Relaxed structures: amorphous SiO2/HfO2 with an oxide layer of 75% Na and 25% La

Each slab has the added oxide between SiO2 below and HfO2 above. Learned potentials melted, quenched and relaxed it. DFT then relaxed only its middle, for up to 12 steps.

A slab (Hf24La2Na6O102Si24), relaxed in r2SCAN:
158
Lattice="10.5 0 0 0 10.5 0 0 0 29" pbc="T T F"
O 2.996 5.014 5.303
O 5.246 6.572 5.644
O 5.366 3.873 5.704
Si 4.455 5.193 6.006
O 7.318 8.254 6.239
O 0.257 4.085 6.268
O 7.016 1.911 6.443
Si 1.819 4.564 6.371
O 10.146 8.079 6.593
Si 5.887 7.631 6.729
O 3.101 0.407 6.824
O 2.465 3.141 6.892
Si 5.922 2.995 6.964
O 1.563 6.036 7.034
O 4.772 8.794 6.981
Si 8.675 8.676 7.076
O 8.685 10.321 7.125
O 2.119 8.527 7.41
Si 8.118 1.306 7.477
Si 0.922 7.451 7.473
Si 3.167 1.871 7.572
O 9.255 2.443 7.588
Si 3.418 9.474 7.557
O 4.739 2.2 7.72
Si 10.026 3.853 7.721
O 4.248 5.209 7.664
O 6.521 4.073 8.055
O 9.201 5.213 8.121
O 6.17 6.789 8.102
O 8.483 7.932 8.502
Si 5.619 5.339 8.574
O 7.323 1.287 8.891
O 0.644 3.569 8.875
O 2.486 1.594 9.028
Si 9.276 6.598 9.02
O 0.328 7.123 8.967
O 3.622 9.763 9.16
O 5.202 5.647 10.085
Si 6.563 1.668 10.327
O 4.944 2.273 10.276
Si 0.77 2.758 10.332
Na 6.779 8.854 10.31
Si 3.403 1.807 10.435
O 0.399 1.141 10.451
O 8.881 6.37 10.561
Si 3.26 9.435 10.679
O 7.432 2.985 10.751
O 1.65 9.214 10.902
O 4.215 8.179 11.033
O 2.287 2.869 11.057
O 6.52 0.371 11.209
O 10.132 3.514 11.186
Si 4.319 6.476 11.241
Na 0.95 6.865 11.184
O 3.476 0.425 11.353
O 2.866 5.925 11.399
Si 0.546 10.355 11.425
O 9.641 9.547 11.459
Si 8.62 3.317 11.813
O 7.648 7.9 12.194
Si 8.474 6.384 12.323
O 8.278 4.793 12.39
O 5.302 6.327 12.496
Si 9.011 8.71 12.714
O 9.861 7.241 12.819
O 0.971 0.256 12.926
O 8.641 2.136 12.866
Na 2.952 4.424 13.013
Na 5.524 0.227 13.148
O 8.991 9.497 14.082
O 7.806 6.372 14.163
Hf 5.824 6.902 14.291
Si 1.551 0.24 14.444
O 1.36 3.806 14.429
O 5.213 8.721 14.409
O 2.941 1.121 14.574
La 8.663 1.266 14.863
O 4.544 5.406 14.932
Na 0.099 7.932 15.076
O 1.858 9.331 15.13
O 9.146 3.851 15.174
O 0.559 1.127 15.418
O 6.234 1.05 15.367
Si 0.183 4.306 15.401
O 10.422 5.883 15.818
Hf 2.199 2.49 16.009
La 4.178 9.892 16.015
Hf 8.202 5.622 16.095
O 4.167 3.086 16.247
Si 4.931 4.535 16.216
O 6.514 4.053 16.347
O 6.394 6.686 16.382
O 0.852 3.813 16.841
Hf 6.222 2.005 17.059
O 8.117 1.189 17.357
O 8.991 7.185 17.413
Na 0.637 10.174 17.504
O 2.39 1.333 17.56
O 8.908 4.603 17.741
O 4.474 5.178 17.655
O 3.918 8.208 17.703
O 4.952 0.783 17.884
Hf 0.218 5.753 18.048
Hf 5.534 7.079 18.193
O 1.239 7.412 18.348
O 6.73 8.604 18.562
O 6.912 2.7 19.105
O 1.594 4.745 19.085
Hf 8.407 7.897 19.208
Hf 3.397 0.851 19.277
Hf 8.365 1.195 19.34
O 6.942 6.081 19.314
O 1.859 9.99 19.326
Hf 7.998 4.388 19.447
Hf 3.421 4.587 19.375
Hf 2.733 8.262 19.374
O 9.205 9.79 19.64
O 9.46 2.724 19.83
O 4.056 2.754 19.819
O 9.567 6.113 19.815
O 4.159 6.443 19.832
O 4.304 9.682 19.933
O 3.041 1.015 21.493
O 8.292 1.015 21.482
O 3.042 4.493 21.491
O 8.293 4.492 21.483
O 3.055 8.003 21.488
O 8.306 8.003 21.478
O 0.322 1.005 21.689
O 5.57 1.005 21.688
O 0.323 4.498 21.689
O 5.571 4.498 21.687
O 0.333 8.002 21.679
O 5.581 8.002 21.676
Hf 4.454 2.752 21.979
Hf 9.706 2.751 21.972
Hf 9.719 6.25 21.965
Hf 4.466 6.251 21.97
Hf 4.466 9.753 21.972
Hf 9.719 9.752 21.964
Hf 1.796 1.003 23.079
Hf 7.049 1.004 23.071
Hf 1.798 4.498 23.078
Hf 7.049 4.498 23.071
Hf 1.804 8 23.072
Hf 7.056 8.001 23.064
O 3.1 6.251 23.442
O 8.351 6.25 23.434
O 3.1 9.754 23.444
O 8.351 9.755 23.433
O 0.648 2.751 23.502
O 3.092 2.754 23.46
O 5.901 2.753 23.5
O 8.343 2.753 23.451
O 0.659 6.254 23.496
O 5.911 6.256 23.492
O 0.658 9.748 23.495
O 5.912 9.749 23.494

A slab (Hf24La2Na6O102Si24), relaxed in r2SCAN:
158
Lattice="10.5 0 0 0 10.5 0 0 0 29" pbc="T T F"
O 10.183 8.895 5.376
O 0.717 1.18 5.599
O 9.416 6.224 5.647
O 10.373 3.712 5.725
O 7.665 4.291 5.997
O 4.187 0.811 6.094
O 5.076 3.48 6.139
Si 9.2 7.764 6.142
Si 0.645 10.102 6.071
O 7.568 8.087 6.196
O 2.205 9.547 6.227
O 2.51 2.918 6.276
Si 9.216 4.729 6.301
Si 0.905 2.618 6.402
O 4.89 8.663 6.549
Si 3.995 2.358 6.668
Si 6.223 4.49 6.745
O 5.842 6.102 6.706
Si 3.746 9.859 6.767
Si 6.169 7.696 7.005
O 10.27 10.38 7.404
O 9.73 7.758 7.677
O 9.373 4.705 7.931
O 0.59 2.769 8.022
O 4.166 2.169 8.288
O 6.368 3.982 8.273
Si 9.988 9.17 8.418
O 3.679 10.112 8.388
O 6.127 0.39 8.569
O 6.428 7.874 8.628
Si 10.389 3.931 8.944
O 0.977 9.071 9.039
Si 4.596 0.791 9.05
O 8.571 9.499 9.095
Si 6.922 9.466 9.208
O 9.484 2.879 9.876
Si 6.356 4.464 9.856
O 0.857 4.735 9.912
Na 2.124 1.609 10.002
O 5.295 5.677 10.02
O 0.136 0.451 10.527
O 5.786 3.127 10.528
O 4.277 1.022 10.589
O 7.668 4.942 10.743
Si 0.78 9.394 10.685
O 6.647 9.546 10.793
Si 9.981 1.837 11.035
O 3.651 7.453 11.031
Si 4.868 6.462 11.383
Na 8.341 7.646 11.394
O 10.333 8.379 11.396
O 2.209 9.607 11.397
Si 4.99 2.173 11.525
Si 0.802 4.283 11.508
O 0.821 2.639 11.589
O 6.054 7.422 11.968
O 8.807 1.56 12.086
O 9.909 4.71 12.134
O 2.102 4.909 12.137
Si 3.196 8.556 12.196
Si 6.028 9.038 12.248
O 3.78 2.88 12.27
Si 8.296 4.947 12.323
O 6.129 1.498 12.415
O 4.616 5.348 12.539
O 4.518 9.495 12.474
Si 7.544 2.028 13.007
Si 3.4 4.324 12.97
O 7.599 3.646 13.072
O 8.178 6.25 13.176
Na 0.526 7.502 13.329
O 2.692 7.764 13.448
O 7.023 9.458 13.439
O 7.59 1.35 14.45
O 3.081 4.209 14.476
Si 7 10.321 14.901
Na 6.575 5.022 15.04
O 5.548 10.275 15.534
Na 9.717 1.218 15.601
La 2.888 6.416 15.696
O 0.851 8.012 15.695
O 8.217 9.848 15.827
O 1.245 0.522 15.853
Na 2.25 2.621 16.047
La 9.168 7.527 16.016
O 8.318 5.445 16.332
O 1.189 5.03 16.431
O 4.789 5.199 16.39
O 3.366 8.607 16.86
Hf 1.459 9.523 16.953
Hf 4.848 9.887 17.471
O 9.541 1.341 17.785
O 6.696 8.93 17.797
O 9.895 9.139 17.755
O 3.225 0.599 17.861
O 6.391 0.947 17.954
O 6.505 6.415 18.13
O 9.969 6.544 18.072
O 2.974 5.997 18.223
Hf 8.2 10.332 18.185
Hf 1.035 5.05 18.334
Hf 4.948 5.067 18.297
Hf 8.219 5.248 18.28
O 6.786 3.886 18.633
O 1.56 3.125 18.699
O 4.39 3.237 19.012
O 9.732 4.074 18.97
O 1.488 8.745 19.09
O 4.646 8.78 19.293
Hf 2.971 1.8 19.428
Hf 10.137 2.179 19.429
Hf 6.252 2.165 19.501
Hf 6.529 7.806 19.543
Hf 10.095 7.914 19.535
Hf 3.039 7.561 19.557
O 8.305 9.01 19.767
O 8.193 1.268 19.944
O 4.786 6.311 20.045
O 1.179 6.366 20.046
O 8.244 6.441 20.02
O 1.175 0.989 20.055
O 4.732 0.967 20.11
O 2.974 2.285 21.668
O 6.473 2.283 21.669
O 9.98 2.288 21.67
O 2.972 7.535 21.666
O 6.477 7.532 21.664
O 9.984 7.537 21.667
O 2.97 5.008 21.865
O 6.473 5.005 21.861
O 9.974 5.008 21.861
O 2.975 10.258 21.868
O 6.474 10.255 21.862
O 9.976 10.258 21.867
Hf 4.721 6.12 22.147
Hf 8.222 6.12 22.149
Hf 1.225 0.873 22.154
Hf 4.723 0.871 22.153
Hf 8.223 0.87 22.154
Hf 1.223 6.125 22.151
Hf 2.97 3.535 23.253
Hf 6.471 3.534 23.253
Hf 9.973 3.537 23.254
Hf 2.974 8.784 23.253
Hf 6.474 8.781 23.251
Hf 9.977 8.786 23.255
O 1.224 2.243 23.626
O 4.722 2.238 23.626
O 8.219 2.239 23.625
O 1.224 7.491 23.627
O 4.725 7.486 23.62
O 8.225 7.488 23.62
O 1.22 4.685 23.68
O 4.722 4.68 23.674
O 8.222 4.681 23.676
O 1.226 9.934 23.683
O 4.726 9.928 23.678
O 8.222 9.93 23.679

A slab (Hf24La2Na6O102Si24), relaxed in r2SCAN:
158
Lattice="10.5 0 0 0 10.5 0 0 0 29" pbc="T T F"
O 1.71 0.561 5.444
O 2.025 3.406 5.571
O 2.77 6.049 5.833
O 9.518 6.581 5.823
O 8.828 3.955 5.882
O 4.935 7.755 5.947
O 10.242 9.147 5.917
O 2.35 8.626 5.951
Si 1.447 2 6.164
O 10.325 1.927 6.287
Si 1.227 9.735 6.287
O 7.623 1.511 6.392
Si 3.375 7.465 6.402
Si 2.111 4.739 6.547
O 7.717 8.217 6.498
Si 9.323 7.994 6.606
Si 8.882 2.516 6.659
Si 9.522 5.212 6.666
Si 6.15 8.318 6.918
O 0.576 4.932 7.046
O 5.924 9.937 7.01
Si 6.875 0.625 7.558
O 2.175 1.933 7.622
O 3.033 4.495 7.843
O 1.116 10.161 7.876
O 8.635 5.38 8.034
O 3.365 7.484 8.027
O 9.944 7.774 8.112
O 8.842 2.826 8.257
O 5.944 7.46 8.298
O 8.086 10.448 8.403
O 5.98 1.523 8.55
Si 1.67 0.915 8.774
Si 8.258 4.146 9.009
Si 4.543 7.228 9.117
Si 0.359 8.723 9.088
O 6.67 3.954 9.232
Si 3.173 4.453 9.459
O 0.64 1.833 9.614
Si 5.687 2.672 9.65
O 2.753 0.158 9.698
O 4.169 3.195 9.717
O 4.144 5.789 9.795
O 1.634 8.313 9.93
O 10.056 9.767 9.935
Si 8.473 10.135 9.924
O 1.692 4.209 10.063
O 9.407 4.084 10.207
O 4.224 8.455 10.158
O 7.682 8.834 10.391
Si 0.37 3.25 10.564
Si 2.89 9.27 10.582
O 8.298 0.964 10.772
O 5.943 2.012 11.075
Si 7.105 1.185 11.868
Si 7.197 8.582 11.955
O 0.353 2.888 12.085
O 6.044 7.537 12.054
O 2.787 9.591 12.146
Na 5.194 5.537 12.177
O 6.722 10.157 12.367
O 3.17 4.89 12.687
O 8.559 8.207 12.767
O 7.615 2.049 13.066
Na 2.466 2.744 13.101
Na 9.169 3.713 13.547
O 4.396 0.723 13.633
Na 4.662 8.159 13.684
Si 3.038 10.402 13.652
Na 9.974 1.032 14.007
O 1.758 0.79 14.204
Si 3.082 5.169 14.241
Si 8.595 8.123 14.431
O 1.701 6.022 14.739
O 4.396 6.104 14.688
O 7.391 7.101 14.822
O 3.037 9.295 14.847
La 6.778 0.835 14.937
O 9.984 7.407 14.925
O 8.402 9.645 14.903
O 3.023 3.816 15.133
O 8.609 2.303 15.412
O 9.857 4.777 15.566
Si 0.265 6.118 15.55
Hf 5.977 6.426 15.998
Hf 2.135 0.205 16.249
Na 2.822 7.539 16.206
O 6.765 4.39 16.322
O 5.36 8.321 16.339
Hf 8.744 3.496 16.872
O 0.858 9.528 17.046
O 0.785 6.314 17.099
O 6.601 0.66 17.192
O 1.506 1.771 17.27
La 2.376 4.04 17.318
O 3.725 0.045 17.537
O 4.252 5.785 17.477
O 7.005 6.357 17.803
O 9.299 1.759 17.883
Hf 5.546 9.514 17.908
O 4.446 2.906 18.089
Hf 5.896 4.268 18.174
O 0.013 3.971 18.33
O 7.349 3.032 18.6
O 7.471 9.296 18.642
Hf 7.693 0.951 18.884
O 9.664 7.812 18.96
O 2.095 7.906 19.037
Hf 0.598 9.198 18.958
Hf 0.432 2.005 19.143
Hf 0.257 5.993 19.07
Hf 3.66 1.41 19.179
Hf 3.812 6.721 19.265
Hf 7.636 7.362 19.321
O 5.313 8.046 19.274
O 2.217 2.789 19.51
O 1.868 0.235 19.636
O 5.511 0.462 19.624
O 2.153 5.418 19.645
O 9.491 0.175 19.693
O 8.919 5.58 19.74
O 5.434 5.368 19.776
O 0.333 1.448 21.321
O 3.839 1.444 21.327
O 7.34 1.451 21.332
O 0.338 6.694 21.317
O 3.848 6.692 21.322
O 7.355 6.699 21.326
O 0.343 4.165 21.518
O 3.845 4.165 21.523
O 7.344 4.171 21.529
O 0.341 9.42 21.511
O 3.846 9.417 21.514
O 7.345 9.421 21.521
Hf 2.092 0.032 21.8
Hf 5.595 0.035 21.812
Hf 9.092 0.039 21.806
Hf 2.094 5.278 21.804
Hf 5.595 5.283 21.811
Hf 9.097 5.287 21.808
Hf 0.34 2.695 22.91
Hf 3.84 2.694 22.914
Hf 7.341 2.701 22.919
Hf 0.345 7.947 22.901
Hf 3.846 7.946 22.905
Hf 7.35 7.949 22.911
O 2.085 1.398 23.275
O 5.587 1.401 23.288
O 9.093 1.406 23.284
O 2.091 3.842 23.338
O 5.589 3.844 23.343
O 9.094 3.849 23.339
O 2.094 6.651 23.27
O 5.6 6.652 23.281
O 9.104 6.655 23.283
O 2.095 9.092 23.325
O 5.595 9.092 23.335
O 9.097 9.099 23.332

A slab (Hf24La2Na6O102Si24), relaxed in r2SCAN:
158
Lattice="10.5 0 0 0 10.5 0 0 0 29" pbc="T T F"
O 8.546 9.016 5.454
O 9.991 1.163 5.651
O 8.214 6.169 5.684
O 1.482 3.083 6.079
O 9.409 3.753 6.096
Si 7.879 7.685 6.217
Si 9.007 10.452 6.205
O 6.736 4.058 6.28
O 7.59 0.715 6.422
Si 10.462 2.546 6.44
O 2.165 5.665 6.363
O 6.249 7.796 6.373
Si 8.198 4.75 6.526
O 4.088 3.887 6.7
O 3.49 7.952 6.666
Si 2.477 4.132 6.847
O 5.176 10.099 6.889
Si 4.969 8.501 7.111
Si 5.566 3.624 7.328
Si 2.273 7.023 7.261
O 0.841 7.789 7.31
Si 6.334 0.602 7.441
O 9.816 9.944 7.53
O 5.664 2.043 7.641
O 8.616 7.689 7.655
O 10.492 2.224 8.023
Si 10.016 8.405 8.031
O 8.33 4.993 8.143
O 2.137 4.033 8.432
O 5.89 4.426 8.727
O 4.992 8.235 8.699
O 6.987 0.029 8.806
O 2.608 6.528 8.786
Na 3.36 1.602 9.331
Si 7.31 4.896 9.407
Si 10.406 1.623 9.507
O 0.022 8.631 9.552
O 2.567 9.042 9.622
O 1.202 0.654 9.722
Si 2.271 5.162 9.656
O 9.155 0.721 9.916
Si 4.135 8.741 10.002
O 7.306 6.281 10.237
Si 1.167 9.57 10.219
Si 7.806 10.399 10.161
O 8.054 8.836 10.338
O 4.608 10.291 10.316
O 7.834 3.684 10.357
O 10.407 2.893 10.487
O 3.332 4.396 10.62
O 1.005 5.638 10.572
O 4.774 2.154 11.191
Si 7.914 7.468 11.203
O 4.228 7.769 11.228
O 6.923 0.573 11.321
Si 9.035 3.267 11.396
Si 5.307 0.627 11.53
O 9.45 7.079 11.63
O 0.972 9.555 11.816
Si 4.01 3.492 11.857
Si 0.006 5.879 11.876
O 9.589 4.602 12.135
O 6.942 7.88 12.402
O 8.848 2.186 12.487
O 5.144 4.482 12.481
Na 0.822 2.9 12.774
O 2.963 2.932 12.889
O 5.11 0.005 12.987
La 3.058 7.426 13.137
O 0.966 6 13.186
Si 1.034 9.884 13.46
Na 7.067 2.114 13.633
O 2.563 9.607 13.834
O 0.688 0.915 13.907
Hf 6.318 8.916 13.983
Si 5.267 4.58 14.134
O 0.004 8.892 14.197
O 6.611 5.391 14.548
O 3.952 5.45 14.607
O 5.325 3.089 14.714
O 4.782 8.033 14.818
O 6.753 0.111 15.007
La 3.64 1.372 14.989
O 7.812 8.028 14.993
O 0.674 3.536 15.111
Hf 0.947 5.526 15.292
O 2.042 7.193 15.339
Hf 10.391 1.789 15.506
O 8.412 2.132 15.509
O 9.716 6.284 15.757
Hf 9.616 8.364 15.898
Si 7.794 0.726 16.057
Hf 7.385 6.21 16.177
Hf 3.865 6.788 16.246
O 9.199 10.377 16.176
O 1.11 1.178 16.946
O 4.13 1.624 16.929
Na 5.979 3.037 16.954
O 2.349 5.232 16.989
O 5.617 6.36 17.076
O 7.79 4.63 17.292
O 8.104 7.895 17.418
O 7.138 1.001 17.496
O 3.489 8.156 17.7
O 0.193 8.182 17.862
O 10.414 5.033 18.583
O 9.706 2.402 18.694
Hf 1.755 4.703 18.802
Hf 1.945 8.266 18.803
Hf 0.825 1.187 18.871
Na 5.703 7.812 18.936
Na 4.168 1.088 19.065
Hf 8.56 4.546 19.071
Hf 8.866 8.363 19.141
O 9.82 10.302 19.15
Hf 8.199 1.129 19.173
O 1.952 2.812 19.519
O 7.874 6.446 19.626
O 2.11 6.461 19.647
O 7.393 9.71 19.632
O 2.068 10.098 19.55
O 7.356 2.935 19.664
O 3.497 1.151 21.271
O 8.749 1.153 21.28
O 3.495 4.655 21.273
O 8.746 4.656 21.28
O 3.497 8.154 21.271
O 8.748 8.152 21.279
O 0.969 1.158 21.471
O 6.221 1.16 21.471
O 0.967 4.658 21.468
O 6.22 4.659 21.471
O 0.97 8.157 21.47
O 6.222 8.159 21.473
Hf 2.083 2.909 21.756
Hf 7.335 2.909 21.763
Hf 2.084 6.408 21.756
Hf 7.336 6.409 21.765
Hf 2.085 9.908 21.756
Hf 7.337 9.909 21.764
Hf 4.748 1.157 22.856
Hf 10.001 1.157 22.863
Hf 4.748 4.658 22.857
Hf 10.001 4.657 22.862
Hf 4.748 8.158 22.858
Hf 10 8.157 22.862
O 3.453 2.906 23.227
O 8.705 2.909 23.236
O 3.455 6.409 23.228
O 8.706 6.409 23.238
O 3.455 9.906 23.229
O 8.707 9.905 23.237
O 0.646 2.909 23.284
O 5.894 2.908 23.284
O 0.648 6.407 23.283
O 5.895 6.407 23.285
O 0.647 9.909 23.283
O 5.895 9.91 23.284

A slab (Hf24La2Na6O102Si24), relaxed in r2SCAN:
158
Lattice="10.5 0 0 0 10.5 0 0 0 29" pbc="T T F"
O 1.194 2.421 5.441
O 9.444 0.815 5.8
O 1.853 4.984 5.823
O 3.773 2.955 5.866
O 1.628 7.661 5.918
O 3.962 6.274 6.145
O 5.391 8.342 6.074
O 7.312 9.922 6.099
O 5.031 0.62 6.215
Si 2.246 3.444 6.158
O 1.341 10.381 6.219
Si 0.433 1.247 6.262
O 9.752 8.802 6.389
Si 2.404 6.354 6.513
O 6.418 5.698 6.646
Si 0.856 8.887 6.657
Si 5.823 9.786 6.688
Si 8.786 10.09 6.652
Si 4.861 2.137 6.773
O 6.269 3.005 6.785
Si 5.295 6.881 6.788
Si 6.443 4.4 7.638
O 0.125 1.775 7.766
O 2.088 3.343 7.757
O 2.34 6.485 8.142
O 4.353 1.982 8.324
O 1.108 8.76 8.254
O 5.719 9.681 8.317
O 8.699 10.322 8.267
Na 8.751 6.808 8.39
O 5.27 7.155 8.39
O 5.158 4.375 8.633
Si 0.986 2.712 8.746
O 7.704 4.504 8.669
Si 1.553 7.498 9.156
Si 5.941 8.342 9.246
O 0.223 6.577 9.341
Na 3.438 10.458 9.316
O 0.121 3.906 9.393
Si 4.726 3.036 9.506
O 7.557 8.391 9.451
O 1.64 1.727 9.814
Si 8.634 9.716 9.79
O 6.064 2.294 9.933
Si 0.144 5.261 10.31
Si 7.743 4.64 10.425
O 9.922 9.151 10.43
O 7.934 0.488 10.524
O 2.354 7.765 10.505
O 3.6 3.123 10.639
O 5.318 8.117 10.699
O 9.113 5.422 10.8
O 6.525 5.621 10.934
Si 7.123 1.779 11.026
O 7.961 3.196 11.121
Si 2.562 1.895 11.201
O 1.41 5.448 11.314
O 3.251 0.498 11.421
O 4.046 6.106 11.722
Si 2.511 6.609 11.741
Si 5.55 6.771 11.683
Na 1.009 9.491 11.897
O 6.301 1.322 12.29
O 1.557 2.39 12.347
O 2.134 7.451 13.04
O 6.103 7.349 13.058
Na 3.45 10.02 13.601
O 1.358 0.099 13.805
Si 6.747 0.9 13.813
Si 1.132 1.707 13.819
O 7.727 10.073 13.805
O 10.026 1.727 14.111
O 7.233 2.278 14.423
O 5.434 0.169 14.465
O 10.478 7.421 14.521
Si 1.555 7.041 14.607
Hf 6.262 8.722 14.602
O 1.993 2.494 14.921
O 2.107 5.572 14.896
O 10.158 4.309 15.069
La 9.89 9.852 15.186
Hf 8.927 2.756 15.512
O 4.646 8.253 15.548
O 2.142 8.162 15.622
Na 4.437 2.452 15.659
La 9.113 6.13 16.018
O 7.586 8.19 15.953
Hf 1.466 4.098 16.221
O 7.716 4.248 16.198
O 8.39 0.973 16.418
Si 3.421 8.229 16.651
O -0.001 2.811 17.14
O 0.203 9.895 17.215
O 2.951 3.218 17.298
O 0.613 5.757 17.253
Na 1.852 0.988 17.475
O 5.732 2.66 17.599
O 3.26 9.548 17.56
O 5.877 9.849 17.555
O 3.623 6.992 17.655
Hf 7.063 0.982 17.936
O 6.417 6.231 17.884
Hf 7.099 8.211 18.036
Hf 7.123 4.239 18.116
O 9.019 7.55 18.255
O 8.902 4.881 18.711
O 8.101 2.49 18.808
O 8.123 9.901 18.791
Hf 4.128 2.96 19.009
Hf 10.093 9.636 19.032
Hf 10.028 2.892 19.116
Hf 10.428 6.218 19.077
O 3.295 1.154 19.234
Hf 4.661 6.172 19.151
Hf 4.457 10.066 19.162
O 3.365 4.754 19.356
O 0.295 1.026 19.542
O 5.816 4.442 19.648
O 5.637 8.122 19.579
O 5.862 0.95 19.654
O 0.69 4.432 19.704
O 0.711 8.041 19.654
O 4.604 2.785 21.291
O 9.854 2.787 21.29
O 4.603 6.288 21.29
O 9.853 6.289 21.289
O 4.603 9.786 21.289
O 9.853 9.789 21.288
O 1.882 2.78 21.486
O 7.132 2.781 21.487
O 1.882 6.278 21.485
O 7.132 6.279 21.488
O 1.881 9.78 21.486
O 7.131 9.78 21.485
Hf 0.768 1.03 21.775
Hf 6.018 1.029 21.773
Hf 0.769 4.53 21.774
Hf 6.019 4.531 21.775
Hf 0.769 8.03 21.772
Hf 6.019 8.03 21.774
Hf 3.354 2.779 22.876
Hf 8.605 2.78 22.876
Hf 3.354 6.279 22.875
Hf 8.605 6.28 22.874
Hf 3.355 9.778 22.874
Hf 8.605 9.78 22.875
O 4.65 1.031 23.246
O 9.9 1.035 23.248
O 4.649 4.534 23.247
O 9.9 4.535 23.244
O 4.65 8.034 23.247
O 9.9 8.035 23.245
O 2.209 1.029 23.3
O 7.46 1.03 23.299
O 2.209 4.528 23.3
O 7.459 4.53 23.303
O 2.209 8.028 23.298
O 7.46 8.03 23.299

A slab (Hf24La2Na6O102Si24), relaxed in r2SCAN:
158
Lattice="10.5 0 0 0 10.5 0 0 0 28" pbc="T T F"
O 4.05 3.231 5.04
O 6.595 4.036 5.113
O 1.349 4.02 5.293
O 7.47 6.649 5.303
O 6.12 1.372 5.45
O 3.249 5.728 5.523
O 5.039 7.69 5.458
Si 5.555 2.891 5.625
O 9.084 4.483 5.711
O 6.96 9.418 5.66
Si 2.902 4.169 5.773
Si 7.578 5.099 5.877
Si 6.583 7.89 5.939
O 8.576 0.774 6.131
Si 0.034 3.964 6.277
Si 3.808 7.034 6.287
Si 7.029 0.372 6.386
O 2.605 8.134 6.397
O 0.534 10.145 6.629
O 0.008 2.388 6.665
Si 9.966 0.881 6.941
O 5.448 2.96 7.231
Si 1.488 8.949 7.283
O 2.979 3.756 7.364
O 6.995 5.216 7.412
O 0.316 5.029 7.469
O 6.71 7.757 7.564
O 4.504 6.445 7.661
O 0.514 7.755 7.839
O 6.599 0.377 8.01
Si 6.077 6.374 8.131
Si 4.164 3.02 8.188
O 2.411 9.719 8.368
O 9.461 0.794 8.471
Si 0.559 6.25 8.479
O 3.743 1.508 8.597
O 2.006 5.842 9.088
Si 2.903 0.382 9.364
O 4.291 4.081 9.41
Si 5.868 10.135 9.445
O 5.528 8.527 9.471
O 6.317 6.197 9.727
O 9.994 6.374 9.725
Si 10.296 1.37 9.847
O 1.481 0.956 9.977
Na 8.223 4.346 9.997
Si 3.135 5.122 10.007
O 10.034 2.905 10.055
O 4.344 10.463 10.09
O 3.942 6.42 10.537
Si 5.301 7.272 10.48
O 7.02 10.431 10.557
O 8.815 8.543 10.906
O 9.633 0.496 11.075
O 2.425 4.209 11.138
Si 9.59 7.141 11.136
Si 8.373 10.036 11.378
O 8.468 6.106 11.696
O 2.786 8.551 11.931
Na 0.089 3.903 11.982
O 5.475 7.853 11.975
O 0.281 7.277 12.214
O 6.117 1.937 12.587
Si 4.223 8.729 12.621
O 4.594 10.27 12.634
O 7.687 3.974 12.685
Hf 3.019 3.756 12.987
O 8.146 10.116 13.001
O 5.079 4.318 13.067
Si 8.172 5.465 13.186
Na 1.681 0.582 13.339
Si 6.339 3.357 13.35
O 3.003 5.683 13.401
Hf 1.921 7.39 13.426
Si 5.112 1.008 13.481
O 1.409 3.002 13.707
O 3.835 1.906 13.875
O 9.546 5.354 13.971
O 7.149 6.292 14.108
O 3.944 8.111 14.094
Si 7.702 0.047 14.519
O 6.093 0.366 14.614
O 1.302 8.9 14.711
La 4.929 6.137 14.805
O 6.425 3.218 14.951
O 1.244 6.214 15.029
Na 10.243 3.64 15.143
O 8.45 1.294 15.234
La 9.665 7.392 15.24
O 7.93 9.261 15.486
Na 2.811 2.234 15.995
O 3.507 4.513 16.541
Hf 7.172 2.247 16.588
O 3.367 0.105 16.668
O 3.32 7.431 16.723
Hf 1.969 9.12 16.656
O 8.429 3.934 16.802
Hf 1.901 5.868 16.856
O 5.886 7.135 16.887
O 8.3 7.127 17.042
O 0.399 10.238 17.149
O 0.773 7.538 17.189
O 6.221 0.567 17.347
Hf 7.125 8.855 17.339
O 0.498 4.592 17.38
O 5.979 3.598 17.532
Hf 7.13 5.47 17.548
Hf 4.398 0.232 18.339
Hf 4.251 4.041 18.412
Hf 4.408 7.356 18.449
O 8.351 1.958 18.492
Hf 9.678 3.687 18.471
Hf 9.825 0.516 18.55
Na 9.795 7.262 18.589
O 5.59 8.992 18.655
O 0.402 2.134 18.751
O 3.624 2.126 18.756
O 8.431 9.351 18.768
O 2.958 5.689 18.88
O 5.566 5.653 18.856
O 3.039 9.108 18.855
O 8.419 5.364 19.006
O 4.278 0.357 20.594
O 9.527 0.358 20.587
O 4.275 3.853 20.595
O 9.525 3.855 20.589
O 4.273 7.351 20.588
O 9.522 7.353 20.583
O 1.748 0.356 20.788
O 6.995 0.352 20.784
O 1.745 3.854 20.788
O 6.994 3.852 20.787
O 1.742 7.354 20.777
O 6.993 7.353 20.777
Hf 2.862 2.106 21.079
Hf 8.111 2.103 21.072
Hf 2.859 5.606 21.072
Hf 8.109 5.603 21.066
Hf 2.859 9.103 21.07
Hf 8.109 9.103 21.064
Hf 0.272 0.353 22.175
Hf 5.523 0.35 22.179
Hf 0.27 3.854 22.177
Hf 5.523 3.852 22.18
Hf 0.27 7.353 22.169
Hf 5.522 7.351 22.172
O 9.473 2.106 22.549
O 4.223 5.606 22.55
O 9.472 5.609 22.545
O 4.225 9.102 22.544
O 9.474 9.104 22.54
O 1.416 2.104 22.602
O 4.225 2.106 22.558
O 6.668 2.1 22.598
O 1.414 5.606 22.596
O 6.667 5.604 22.594
O 1.417 9.101 22.594
O 6.668 9.099 22.594
